Relaxed structures from a DFT study of interstitial Cr in GaAl7N8 (Cm)

They can include metastable forms and reference structures, such as a clean host or a free molecule. Learned potentials proposed many of the starting structures, and made any amorphous part.

A periodic cell (Al28CrGa4N32, charge +4, net moment 2 μB), relaxed in DD-RSH-CAM:
65
Lattice="-5.0094 -6.2314 -5.3961 5.0094 -6.2314 5.3961 -5.0098 -6.2314 5.3975" pbc="T T T"
Al -5.164 -7.647 -2.684
N -4.587 -9.373 -1.913
Al -2.536 -6.254 -1.785
N -4.425 -6.248 -1.785
Al -2.513 -3.142 -1.803
Al -1.609 -9.372 -1.636
Al -0.075 -3.141 -0.056
Ga -0.022 -12.46 0.009
N -6.874 -12.382 -0.05
Al -4.973 -12.44 -0.004
N -7.023 -9.373 -0.001
Al -4.973 -6.305 -0.004
N -1.954 -6.264 0.015
Ga -0.022 -6.285 0.009
N -1.938 -3.141 0.006
Ga -5.08 -9.373 0.072
N -1.804 -9.373 0.14
Al 0.11 -9.372 0.205
Al -7.51 -10.919 0.943
N -4.389 -10.933 0.922
N -4.389 -7.812 0.922
Al -2.546 -4.698 0.873
N 0.634 -10.951 0.987
Al -2.497 -10.925 0.953
Al -2.497 -7.821 0.953
N 0.635 -7.794 0.987
N 0.667 -4.609 0.999
N 0.666 -1.673 0.999
Cr 1.627 -3.141 2.008
N -6.965 -14.106 2.674
N -2 -14.059 2.691
Al -4.958 -13.963 2.656
N -6.912 -10.949 2.719
Al -5.022 -10.916 2.706
Al -5.023 -7.829 2.706
Al -0.155 -4.867 2.712
N -2 -4.687 2.691
N -1.915 -10.926 2.756
Al -0.016 -10.915 2.752
N -1.915 -7.819 2.756
Al -0.016 -7.83 2.752
N -4.619 -15.604 3.636
Al -2.575 -15.604 3.612
N -4.416 -12.469 3.588
Al -2.533 -12.482 3.59
N -4.44 -9.373 3.61
Al -2.552 -9.373 3.622
N 0.597 -9.373 3.591
N -4.416 -6.277 3.588
Al -2.533 -6.264 3.59
N 0.585 -6.266 3.61
Al 2.473 -6.26 3.611
N -1.864 -12.595 5.346
Ga -0.015 -9.373 5.408
N 3.055 -6.25 5.41
N -2.03 -9.373 5.517
Al -2.369 -11.113 6.185
Al -2.37 -7.633 6.185
Al -2.5 -14.058 6.339
N 0.57 -10.979 6.299
N 0.57 -7.766 6.299
Al 2.464 -7.816 6.268
N -1.903 -14.029 8.116
Al 0.051 -11.015 8.052
N -1.956 -10.87 8.07

A periodic cell (Al28CrGa4N32, charge +3, net moment 3 μB), relaxed in DD-RSH-CAM:
65
Lattice="-5.0094 -6.2314 -5.3961 5.0094 -6.2314 5.3961 -5.0098 -6.2314 5.3975" pbc="T T T"
Al -4.846 -7.573 -2.567
N -4.486 -9.348 -1.926
Al -2.514 -9.348 -1.807
Al -2.483 -6.186 -1.786
Al -2.492 -3.117 -1.803
N -4.382 -6.101 -1.721
Al -5.063 -12.494 0.035
N -1.969 -12.458 0.002
Ga -0.037 -12.452 -0.002
N -7.007 -9.348 0.025
Ga -5.072 -9.349 -0.001
N -1.955 -9.348 -0.013
Al -0.046 -9.348 0.026
N -1.969 -6.239 0.002
Ga -0.038 -6.245 -0.002
N -1.858 -3.117 0.078
Al -7.544 -10.91 0.926
N -4.425 -10.948 0.862
Al -2.531 -10.897 0.887
N 0.587 -10.884 0.93
Al -2.531 -7.799 0.887
N 0.587 -7.812 0.929
N -4.426 -7.748 0.862
Al -2.618 -4.754 0.868
N 0.519 -4.574 0.96
N 0.519 -1.659 0.96
Cr -0.819 -3.117 1.796
Al -5.012 -10.93 2.634
Al -5.012 -7.767 2.634
N -1.852 -14.087 2.673
N -6.988 -14.004 2.706
Al -5.072 -14.021 2.726
N -6.9 -10.893 2.711
N -1.902 -10.925 2.679
Al -0.01 -10.862 2.702
N -1.902 -7.771 2.679
Al -0.01 -7.835 2.702
N -1.852 -4.609 2.672
Al 0.166 -4.892 2.829
N -4.366 -9.348 3.432
Al -2.474 -9.348 3.523
N -4.486 -15.58 3.615
N -4.404 -12.465 3.556
Al -2.512 -12.454 3.594
N 0.622 -9.348 3.591
Al 2.527 -6.28 3.611
N -4.403 -6.231 3.556
Al -2.511 -6.243 3.594
Al -2.631 -15.58 3.697
N 0.628 -6.364 3.676
Al -4.82 -9.348 5.139
N -1.958 -12.46 5.396
Al -0.054 -12.434 5.431
N -2.037 -9.348 5.37
Ga -0.061 -9.348 5.399
N -1.958 -6.236 5.396
Al -2.535 -14.018 6.322
Al -2.526 -10.902 6.3
Al -2.526 -7.794 6.301
Al 2.392 -7.711 6.264
N 0.544 -10.922 6.351
N 0.545 -7.775 6.351
N -1.89 -14.035 8.107
N -1.98 -10.924 8.103
Al -0.062 -10.907 8.122

A periodic cell (Al28CrGa4N32, charge +2, net moment 2 μB), relaxed in DD-RSH-CAM:
65
Lattice="-5.0094 -6.2314 -5.3961 5.0094 -6.2314 5.3961 -5.0098 -6.2314 5.3975" pbc="T T T"
Al -4.889 -7.612 -2.568
N -4.45 -9.348 -1.878
Al -2.513 -9.348 -1.799
Al -2.489 -6.196 -1.789
Al -2.505 -3.117 -1.807
N -4.389 -6.123 -1.736
Al -5.052 -12.496 0.031
N -1.969 -12.459 0.002
N -7.002 -9.348 0.027
Ga -5.059 -9.348 0.002
N -1.946 -9.348 -0.002
Al -0.042 -9.348 0.024
N -1.969 -6.238 0.002
Ga -0.033 -6.236 -0.001
N -1.889 -3.117 0.013
N -4.423 -10.952 0.874
Al -7.541 -10.913 0.92
Al -2.529 -10.902 0.893
N 0.588 -10.884 0.926
Al -2.529 -7.794 0.893
N 0.588 -7.813 0.925
N -4.423 -7.745 0.874
Al -2.581 -4.725 0.874
N 0.534 -4.589 0.941
N 0.534 -1.646 0.941
Cr -0.804 -3.117 1.809
Al -5.017 -10.93 2.641
Al -5.017 -7.766 2.641
N -1.887 -14.057 2.702
N -6.971 -14.009 2.706
Al -5.058 -14.021 2.718
N -6.907 -10.899 2.703
N -1.906 -10.921 2.684
Al -0.013 -10.871 2.698
N -1.906 -7.775 2.684
Al -0.013 -7.825 2.698
N -1.887 -4.639 2.701
Al 0.121 -4.853 2.827
N -4.375 -9.348 3.442
Al -2.481 -9.348 3.538
N -4.483 -15.58 3.616
N -4.408 -12.463 3.556
Al -2.514 -12.46 3.593
N 0.609 -9.348 3.576
Al 2.52 -6.269 3.607
N -4.408 -6.234 3.556
Al -2.514 -6.236 3.593
Al -2.621 -15.579 3.688
N 0.62 -6.342 3.66
Al -4.885 -9.349 5.145
N -1.951 -12.456 5.4
Al -0.043 -12.432 5.427
N -2.019 -9.348 5.374
Ga -0.049 -9.348 5.397
N -1.951 -6.24 5.399
Ga 4.977 -6.23 5.395
Al -2.532 -14.015 6.316
Al -2.534 -10.9 6.302
N 0.564 -10.921 6.343
Al -2.534 -7.797 6.302
N 0.564 -7.775 6.343
Al 2.429 -7.74 6.271
N -1.898 -14.029 8.099
N -1.962 -10.919 8.102
Al -0.049 -10.907 8.114

A periodic cell (Al28CrGa4N32, charge +1, net moment 1 μB), relaxed in DD-RSH-CAM:
65
Lattice="-5.0094 -6.2314 -5.3961 5.0094 -6.2314 5.3961 -5.0098 -6.2314 5.3975" pbc="T T T"
Al -4.931 -7.626 -2.598
N -4.444 -9.348 -1.86
Al -2.521 -9.348 -1.801
Al -2.495 -6.205 -1.794
N -4.394 -6.139 -1.746
Al -5.043 -12.491 0.028
N -1.97 -12.455 -0.001
Ga -0.029 -12.459 -0.001
N -6.993 -9.348 0.018
Ga -5.048 -9.348 -0.002
N -1.94 -9.348 -0.002
Al -0.03 -9.348 0.012
N -1.97 -6.241 0
Ga -0.029 -6.237 0
N -1.924 -3.117 -0.026
Al -7.538 -10.911 0.91
N -4.42 -10.949 0.89
Al -2.526 -10.902 0.897
N 0.59 -10.876 0.922
Al -2.526 -7.794 0.897
N 0.59 -7.821 0.922
N -4.42 -7.748 0.89
Al -2.558 -4.716 0.885
N 0.557 -4.627 0.931
N 0.556 -1.606 0.931
Cr -0.84 -3.117 1.798
N -6.955 -14.013 2.706
Al -5.042 -14.022 2.715
N -1.917 -14.003 2.722
N -6.914 -10.902 2.695
Al -5.022 -10.923 2.657
N -1.91 -10.909 2.69
Al -0.016 -10.875 2.696
Al -5.022 -7.774 2.657
N -1.91 -7.788 2.69
Al -0.016 -7.821 2.696
N -1.917 -4.694 2.722
Al 0.078 -4.839 2.798
N -4.39 -9.348 3.482
N -4.458 -15.58 3.61
N -4.416 -12.458 3.557
Al -2.521 -12.454 3.597
Al -2.494 -9.348 3.557
N 0.603 -9.348 3.566
Al 2.498 -9.348 3.584
N 0.615 -6.327 3.65
Al 2.514 -6.26 3.602
N -4.415 -6.238 3.557
Al -2.521 -6.243 3.597
Al -2.572 -15.58 3.651
Al -4.921 -9.348 5.204
N -1.941 -12.455 5.403
Al -0.034 -12.437 5.424
N -2.003 -9.348 5.385
Ga -0.034 -9.348 5.397
N -1.941 -6.242 5.403
Al -2.529 -14.017 6.306
Al -2.535 -10.903 6.304
N 0.575 -10.925 6.338
Al -2.535 -7.793 6.304
N 0.575 -7.771 6.338
Al 2.452 -7.749 6.281
N -1.905 -14.026 8.091
N -1.946 -10.915 8.103
Al -0.032 -10.906 8.111

A periodic cell (Al28CrGa4N32, net moment 4 μB), relaxed in DD-RSH-CAM:
65
Lattice="-5.0094 -6.2314 -5.3961 5.0094 -6.2314 5.3961 -5.0098 -6.2314 5.3975" pbc="T T T"
Al -4.959 -7.786 -2.659
Al -2.306 -3.168 -1.971
N -4.36 -9.354 -1.837
Al -2.466 -9.346 -1.803
N -4.395 -6.21 -1.802
Al -2.496 -6.233 -1.819
N -1.888 -12.422 -0.013
N -6.965 -9.353 0.005
Ga -5.013 -9.321 -0.014
N -1.875 -9.33 -0.01
Al -5.007 -6.277 0.003
N -1.989 -6.21 -0.015
Ga -0.053 -6.203 -0.026
N -1.921 -3.069 -0.021
Al -5.026 -12.354 0.078
N 0.606 -7.775 0.821
Al -7.518 -10.914 0.888
Al -2.473 -10.88 0.894
N 0.627 -10.893 0.855
N -4.36 -10.845 0.908
N -4.378 -7.771 0.897
Al -2.506 -7.786 0.876
Al -2.536 -4.643 0.895
N 0.585 -1.578 0.945
N 0.512 -4.664 0.96
N -4.188 -13.653 1.116
N -6.818 -10.984 2.641
Al 0.049 -10.89 2.64
Al -0.023 -7.801 2.553
N -6.886 -14.022 2.693
Al -4.963 -13.966 2.724
Al -4.943 -10.918 2.679
N -1.874 -10.889 2.702
Al -4.961 -7.768 2.672
N -1.906 -7.805 2.677
N -1.912 -4.662 2.707
Al -0.021 -4.673 2.729
N -1.822 -14.016 2.801
N 0.855 -9.339 3.137
N -4.408 -15.575 3.573
Al -2.51 -15.578 3.606
N -4.357 -12.418 3.606
Al -2.473 -12.441 3.624
Al -2.546 -9.352 3.583
N -4.449 -9.339 3.582
N -4.344 -6.254 3.568
Al -2.464 -6.239 3.587
N 0.614 -6.247 3.602
Al 2.551 -6.216 3.588
Cr 1.049 -8.213 4.729
Al -4.984 -15.575 5.372
N -1.907 -12.459 5.418
N -2.26 -9.442 5.447
Al -4.989 -9.344 5.408
Ga -4.971 -6.236 5.374
N -1.902 -6.243 5.399
Ga -0.387 -9.657 5.57
Al -2.513 -14.022 6.29
Al -2.533 -7.79 6.313
N 0.586 -11.073 6.402
Al -2.642 -10.992 6.359
Al 2.671 -7.678 6.438
N -1.826 -13.976 8.054
N -1.895 -10.906 8.1
Al 0.012 -10.942 8.147

A periodic cell (Al28CrGa4N32, charge +6), relaxed in DD-RSH-CAM:
65
Lattice="-5.0094 -6.2314 -5.3961 5.0094 -6.2314 5.3961 -5.0098 -6.2314 5.3975" pbc="T T T"
Al -5.014 -7.772 -2.756
N -4.434 -6.212 -1.851
Al -2.555 -6.149 -1.85
Al -2.515 -3.137 -1.868
N -4.369 -9.257 -1.829
Al -2.502 -9.192 -1.747
Ga -9.989 -12.433 0.019
N -6.852 -12.417 0.042
Al -4.962 -12.42 0.024
Ga -5.009 -9.357 -0.036
N -1.859 -9.356 -0.016
N -6.938 -9.339 -0.049
N -2.075 -6.038 0.122
N -1.976 -3.205 0.058
Al -7.49 -10.871 0.9
N -4.36 -10.881 0.904
Al -2.477 -10.912 0.878
N 0.649 -10.857 0.888
Al -2.391 -7.91 0.913
N 0.61 -7.825 0.949
N -4.297 -7.556 0.93
Cr -1.564 -4.57 0.871
N 0.26 -4.61 0.919
N 0.683 -1.517 0.905
Al -3.625 -5.824 1.589
N -2.137 -4.67 2.471
Al -5.014 -13.97 2.697
N -1.895 -14.023 2.675
N -6.895 -10.877 2.694
Al -5.003 -10.866 2.669
N -1.862 -10.89 2.655
Al 0.016 -10.883 2.654
Al -5.023 -7.812 2.714
Al 0.024 -7.768 2.716
N -1.879 -7.735 2.685
N -6.889 -13.938 2.753
Al 0.697 -4.649 2.752
N -4.322 -6.137 3.402
N -4.383 -12.415 3.507
Al -2.501 -12.437 3.481
Al -2.452 -9.352 3.493
N -4.353 -9.321 3.531
N -4.461 -15.525 3.608
Al -2.569 -15.498 3.577
N 0.612 -9.338 3.572
Al 2.498 -6.336 3.646
N 0.609 -6.245 3.62
Al -2.38 -6.282 3.726
Al -0.209 -12.559 5.179
Ga -4.629 -12.522 5.336
N -2.071 -12.52 5.33
Al -4.975 -15.573 5.417
Al -4.308 -9.286 5.352
N -2.148 -9.318 5.385
Ga 0.012 -9.286 5.369
N 3.107 -6.261 5.382
Al -2.508 -14.077 6.31
Al -1.937 -10.933 6.274
N 0.607 -7.756 6.314
Al 2.489 -7.748 6.34
N 0.027 -10.983 6.359
Al -2.441 -7.691 6.369
N -1.878 -14.036 8.092
N -2.175 -10.882 8.144
Al -0.257 -10.768 8.285

A periodic cell (Al28CrGa4N32, charge +5, net moment 1 μB), relaxed in DD-RSH-CAM:
65
Lattice="-5.0094 -6.2314 -5.3961 5.0094 -6.2314 5.3961 -5.0098 -6.2314 5.3975" pbc="T T T"
Al -5.203 -7.569 -2.728
N -4.482 -9.373 -1.92
Al -2.543 -6.252 -1.79
N -4.427 -6.245 -1.78
Al -2.502 -3.141 -1.814
Al -1.587 -9.373 -1.615
Al -0.074 -3.141 -0.064
N -6.887 -12.408 -0.041
Al -4.988 -12.445 -0.001
Ga -0.033 -12.421 -0.018
N -7.017 -9.373 -0.002
Al -4.988 -6.3 -0.002
N -1.952 -6.262 0.013
Ga -0.033 -6.324 -0.018
N -1.932 -3.141 0
Ga -5.093 -9.373 0.153
N -1.797 -9.373 0.151
Al 0.113 -9.373 0.22
Al -7.507 -10.935 0.94
N -4.39 -10.944 0.926
N -4.39 -7.801 0.926
Al -2.552 -4.692 0.862
N 0.637 -10.957 0.99
Al -2.499 -10.925 0.953
Al -2.499 -7.82 0.954
N 0.637 -7.789 0.99
N 0.7 -4.546 1.036
N 0.7 -1.736 1.037
Cr 1.535 -3.141 2.146
Al -4.942 -13.979 2.648
N -6.998 -14.15 2.669
N -2.004 -14.062 2.689
N -6.911 -10.957 2.715
Al -5.027 -10.92 2.715
N -1.913 -10.938 2.745
Al -5.027 -7.825 2.715
N -1.913 -7.807 2.745
Al -0.194 -4.945 2.668
N -2.004 -4.684 2.689
Al -0.017 -10.906 2.755
Al -0.017 -7.84 2.755
N -4.612 -15.604 3.646
Al -2.578 -15.604 3.616
N -4.421 -12.477 3.583
Al -2.538 -12.476 3.597
N -4.434 -9.373 3.608
Al -2.542 -9.372 3.595
N 0.616 -9.373 3.58
N -4.421 -6.268 3.583
Al -2.538 -6.269 3.597
N 0.582 -6.269 3.616
Al 2.467 -6.262 3.606
N -1.878 -12.569 5.355
Ga -0.005 -9.373 5.387
N 3.058 -6.251 5.409
N -1.999 -9.373 5.453
Al -2.348 -11.056 6.175
Al -2.348 -7.689 6.175
Al -2.497 -14.041 6.336
N 0.568 -10.978 6.294
N 0.568 -7.768 6.293
Al 2.458 -7.822 6.258
Al 0.067 -10.997 8.044
N -1.901 -14.02 8.111
N -1.989 -10.828 8.066

A periodic cell (Al28CrGa4N32, charge +2, net moment 4 μB), relaxed in DD-RSH-CAM:
65
Lattice="-5.0094 -6.2314 -5.3961 5.0094 -6.2314 5.3961 -5.0098 -6.2314 5.3975" pbc="T T T"
Al -4.956 -7.784 -2.645
Al -2.305 -3.295 -1.876
N -4.371 -9.353 -1.827
Al -2.483 -9.313 -1.805
Al -2.508 -6.265 -1.802
N -4.404 -6.208 -1.784
Al -7.517 -9.365 -1.745
Al -5.102 -12.381 0.034
N -6.973 -9.364 0.043
N -1.91 -9.368 -0.008
Ga -5.021 -9.343 0.003
Al -5.008 -6.243 0.013
N -1.956 -6.245 -0.009
N -1.886 -3.13 0.009
Ga -0.009 -0.013 -0.001
Al -7.548 -10.929 0.889
N -4.395 -10.93 0.916
Al -2.515 -10.915 0.897
N 0.581 -10.882 0.926
N -4.415 -7.764 0.924
Al -2.529 -7.805 0.88
N 0.6 -7.827 0.894
Al -2.495 -4.697 0.905
N 0.604 -4.65 0.919
N 0.578 -1.589 0.939
N -6.861 -11.012 2.644
Al -0.092 -7.771 2.596
N -6.904 -14.016 2.683
Al -5.003 -14.023 2.709
Al -4.962 -10.946 2.687
N -1.902 -10.907 2.699
Al -0.001 -10.899 2.709
Al -5.005 -7.789 2.698
N -1.946 -7.795 2.681
N -1.915 -4.665 2.708
Al -0.018 -4.642 2.686
N -1.837 -14.03 2.835
Al 2.637 -6.039 3.456
N -4.399 -15.569 3.6
N -4.361 -12.48 3.554
Al -2.476 -12.451 3.644
N -4.457 -9.36 3.588
Al -2.546 -9.351 3.565
N 0.657 -9.309 3.578
N -4.427 -6.224 3.558
Al -2.521 -6.231 3.577
N 0.593 -6.199 3.559
Cr 1.603 -7.77 4.502
Al -5.017 -15.586 5.386
Ga -5.017 -12.465 5.377
N -1.906 -12.457 5.438
Al -4.982 -9.358 5.405
N -2.005 -9.339 5.367
N 2.984 -6.303 5.359
N -1.949 -6.241 5.379
Ga -0.103 -9.438 5.451
Al -2.523 -14.025 6.305
N 0.628 -10.954 6.316
Al -2.531 -10.893 6.272
Al -2.531 -7.787 6.302
N 0.637 -7.775 6.312
Al 2.673 -7.844 6.519
N -1.837 -10.795 8.024
N -1.933 -14.017 8.141
Al 0.056 -10.874 8.087

A periodic cell (Al28CrGa4N32), relaxed in DD-RSH-CAM:
65
Lattice="-5.0094 -6.2314 -5.3961 5.0094 -6.2314 5.3961 -5.0098 -6.2314 5.3975" pbc="T T T"
Al -4.964 -7.633 -2.598
N -4.45 -9.348 -1.857
Al -2.532 -9.348 -1.796
Al -2.493 -6.196 -1.787
N -4.382 -6.139 -1.75
N -1.883 -3.117 -0.126
N -7.003 -9.348 -0.011
Ga -5.059 -9.348 -0.01
N -1.937 -9.348 0
Al -0.022 -9.348 0.002
N -1.98 -6.221 0.012
Ga -0.043 -6.224 0.006
Al -7.538 -10.914 0.885
N -4.421 -10.948 0.891
Al -2.525 -10.912 0.899
N 0.587 -10.878 0.915
Al -2.525 -7.785 0.899
N 0.587 -7.818 0.915
N -4.42 -7.748 0.891
Al -2.532 -4.647 0.925
N 0.549 -4.625 0.936
N 0.548 -1.609 0.936
Cr -0.936 -3.117 1.801
N -6.949 -14.014 2.716
Al -5.034 -14.021 2.717
N -6.917 -10.906 2.667
Al -5.026 -10.916 2.659
N -1.909 -10.895 2.692
Al -0.015 -10.881 2.692
Al -5.026 -7.78 2.659
N -1.908 -7.801 2.692
Al -0.015 -7.816 2.692
N -1.88 -13.921 2.773
N -1.88 -4.775 2.773
Al 0.045 -4.832 2.798
N -4.381 -9.348 3.49
N -4.449 -15.58 3.602
Al -2.547 -15.58 3.569
N -4.422 -12.449 3.562
Al -2.52 -12.431 3.61
Al -2.494 -9.348 3.566
N 0.599 -9.348 3.555
Al 2.5 -9.348 3.553
Al -2.52 -6.265 3.61
N 0.627 -6.326 3.646
Al 2.516 -6.269 3.609
N -4.422 -6.247 3.562
Al -4.961 -9.348 5.214
N -1.937 -12.434 5.414
Al -0.021 -12.431 5.422
N -1.996 -9.348 5.394
Ga -0.024 -9.348 5.398
N -1.936 -6.262 5.414
Al -0.021 -6.266 5.422
N 3.029 -6.244 5.408
Ga 4.966 -6.241 5.402
Al -2.528 -14.014 6.281
Al -2.547 -10.897 6.318
N 0.588 -10.921 6.342
Al -2.547 -7.799 6.317
N 0.587 -7.776 6.342
Al 2.477 -7.818 6.322
N -1.907 -14.022 8.063
N -1.94 -10.913 8.113
Al -0.025 -10.907 8.112

A periodic cell (Al28CrGa4N32, charge +2, net moment 2 μB), relaxed in HSE06:
65
Lattice="-5.0094 -6.2314 -5.3961 5.0094 -6.2314 5.3961 -5.0098 -6.2314 5.3975" pbc="T T T"
Al -4.954 -7.783 -2.646
Al -2.307 -3.297 -1.871
N -4.373 -9.351 -1.822
Al -2.485 -9.312 -1.802
Al -2.508 -6.267 -1.8
N -4.405 -6.207 -1.784
Al -7.518 -9.367 -1.745
Al -5.097 -12.384 0.026
N -6.97 -9.362 0.043
N -1.909 -9.372 -0.005
Ga -5.022 -9.345 0.004
Al -5.005 -6.241 0.015
N -1.952 -6.247 -0.008
N -1.88 -3.134 0.011
Al -7.547 -10.929 0.888
N -4.395 -10.929 0.913
Al -2.514 -10.92 0.896
N 0.58 -10.888 0.922
N -4.417 -7.767 0.924
Al -2.528 -7.807 0.879
N 0.6 -7.824 0.893
Al -2.494 -4.697 0.905
N 0.607 -4.655 0.916
N 0.576 -1.587 0.936
N -6.861 -11.015 2.644
Al -0.089 -7.767 2.599
N -6.902 -14.016 2.682
Al -5.002 -14.022 2.713
Al -4.961 -10.946 2.686
N -1.9 -10.906 2.698
Al 0 -10.9 2.707
Al -5.009 -7.789 2.698
N -1.946 -7.795 2.681
N -1.915 -4.666 2.708
Al -0.018 -4.636 2.683
N -1.837 -14.03 2.839
Al 2.628 -6.037 3.455
N -4.4 -15.568 3.601
N -4.361 -12.478 3.559
Al -2.476 -12.449 3.644
N -4.457 -9.359 3.587
Al -2.546 -9.351 3.565
N 0.658 -9.309 3.575
N -4.43 -6.226 3.561
Al -2.523 -6.231 3.578
N 0.588 -6.194 3.556
Cr 1.584 -7.766 4.502
Al -5.016 -15.587 5.388
Ga -5.018 -12.465 5.379
N -1.902 -12.459 5.438
Al -4.978 -9.36 5.405
Ga -0.095 -9.431 5.446
N -1.996 -9.336 5.366
N 2.979 -6.31 5.355
N -1.947 -6.243 5.379
Ga 4.994 -6.246 5.394
Al -2.522 -14.024 6.309
Al -2.527 -10.893 6.27
N 0.628 -10.947 6.313
Al -2.531 -7.787 6.302
N 0.636 -7.772 6.313
Al 2.669 -7.849 6.52
N -1.836 -10.79 8.024
N -1.937 -14.018 8.147
Al 0.057 -10.875 8.086

A periodic cell (Al28CrGa4N32, charge +2, net moment 4 μB), relaxed in DD-RSH-CAM:
65
Lattice="-5.0094 -6.2314 -5.3961 5.0094 -6.2314 5.3961 -5.0098 -6.2314 5.3975" pbc="T T T"
Al -4.962 -7.83 -2.71
Al -7.518 -9.38 -1.801
N -4.36 -9.364 -1.843
Al -2.476 -9.336 -1.753
N -4.457 -6.244 -1.809
Al -2.546 -6.235 -1.832
N -1.963 -12.48 0.042
Ga -0.011 -12.459 0.003
N -6.966 -9.361 -0.008
Al 0.002 -9.359 0.013
Ga -5.017 -9.349 -0.02
N -1.906 -9.341 0.041
Al -4.982 -6.242 0.008
N -2.004 -6.223 -0.03
N -1.949 -3.125 -0.018
Al -0.093 -3.034 0.033
Ga -0.102 -6.323 0.054
Al -7.539 -10.921 0.88
N -4.41 -10.943 0.895
Al -2.522 -10.909 0.908
N 0.594 -10.88 0.924
N -4.406 -7.766 0.919
Al -2.531 -7.777 0.876
N 0.628 -7.839 0.919
Al -2.531 -4.671 0.905
N 0.637 -4.659 0.915
N 0.614 -1.583 0.915
N -1.851 -14.128 2.643
Al -5.101 -10.887 2.597
N -1.837 -7.679 2.628
N -6.911 -14.023 2.7
Al -5.011 -14.015 2.71
N -6.955 -10.91 2.681
N -1.932 -10.901 2.744
Al 0.004 -10.904 2.697
Al -5.028 -7.757 2.686
Al 0.056 -7.758 2.69
N -1.894 -4.668 2.682
Al 0.006 -4.676 2.708
Al -2.306 -12.642 3.521
Al -2.372 -9.155 3.457
N -4.405 -15.555 3.613
N -4.352 -12.424 3.579
N -4.417 -9.315 3.56
N 0.583 -9.34 3.557
Al 2.488 -9.347 3.576
N -4.371 -6.238 3.57
Al -2.483 -6.198 3.592
N 0.611 -6.222 3.599
Al 2.502 -6.249 3.65
Cr -3.406 -10.885 4.503
N -1.886 -12.477 5.406
N -2.026 -9.418 5.359
Ga -0.009 -9.36 5.395
N -1.91 -6.252 5.389
Al -0.008 -6.239 5.386
Al -2.495 -14.043 6.302
N 0.577 -10.937 6.336
Al -2.515 -7.799 6.294
N 0.581 -7.766 6.322
Al 2.471 -7.813 6.285
Al -2.337 -10.96 6.52
N -1.916 -14.012 8.104
Al 0.053 -10.9 8.148
N -1.838 -10.914 8.232
